KAlPH (P63mc)

KAlPH was derived from RbAlPH (P63mc; itself a constructed crystal) by replacing Rb by K.

PBEsol: plane-wave DFT (Quantum ESPRESSO), gave the structure
HSE06: hybrid DFT (VASP), at the PBEsol geometry

Computing times, on virtual CPUs of a shared Intel Xeon server
Method | k-points | One run
PBEsol (Quantum ESPRESSO) | 8×8×2 | 2.7 min on 1 CPU
r2SCAN (VASP) | 8×8×2 | not given
HSE06 (VASP) | 5×5×1 | not given
DD-RSH-CAM (VASP) | 5×5×1 | not given
One run is the wall time to compute the 8-atom cell from scratch, at fixed geometry with those k-points, plus any analysis of its bands, orbitals and charges, which differs between methods. One run of DD-RSH-CAM (VASP) leaves out the run for its permittivity.

The formation energy's elemental references include orthorhombic P. A mobility here is the drift mobility that phonons alone allow, with no impurities, defects or alloy disorder; a Hall mobility can be 0.6 to 2 times that. It is from the Boltzmann equation at its own method's geometry, with bands fitted to a separate HSE06 run and spin–orbit coupling added. The phonons and couplings are PBEsol's, as the program for them takes no meta-GGA. The phonons are adjusted to match the speeds of sound and zone-centre vibrations of that method, and PBEsol's permittivity is lowered by a rule tuned to measured ones. In tests with r2SCAN the mobility was 0.7 to 1.2 times the highest measured one for the purest crystals (Si, Ge, GaAs and InP). Across 33 crystals this ratio was typically 1.3, as it was with PBEsol, and between 0.8 and 5 in four cases out of five. A change of under about 10% can be numerical.

Method | Band gap (eV) | Formation energy (eV/atom) | Volume per atom (Å³) | Electron mobility at 300 K (mean over directions), in cm²/(V s)
PBEsol | 2.21 | −0.505 | 19.88 | 89.0
HSE06 | 3.10 | n/a | n/a | n/a

In PBEsol the gap is indirect; the valence edge is mainly P p.

At 0 K, PBEsol finds no imaginary vibration at the zone centre.

The crystal is hexagonal (P63mc). Its primitive cell in POSCAR format:
KAlPH
1.0
3.9218 0 0
-1.9609 3.3963 0
0 0 11.9377
H Al P K
2 2 2 2
Direct
0 0 0.1023
0 0 0.6023
0 0 0.2423
0 0 0.7423
0.3333 0.6667 0.3046
0.6667 0.3333 0.8046
0.3333 0.6667 0.0018
0.6667 0.3333 0.5018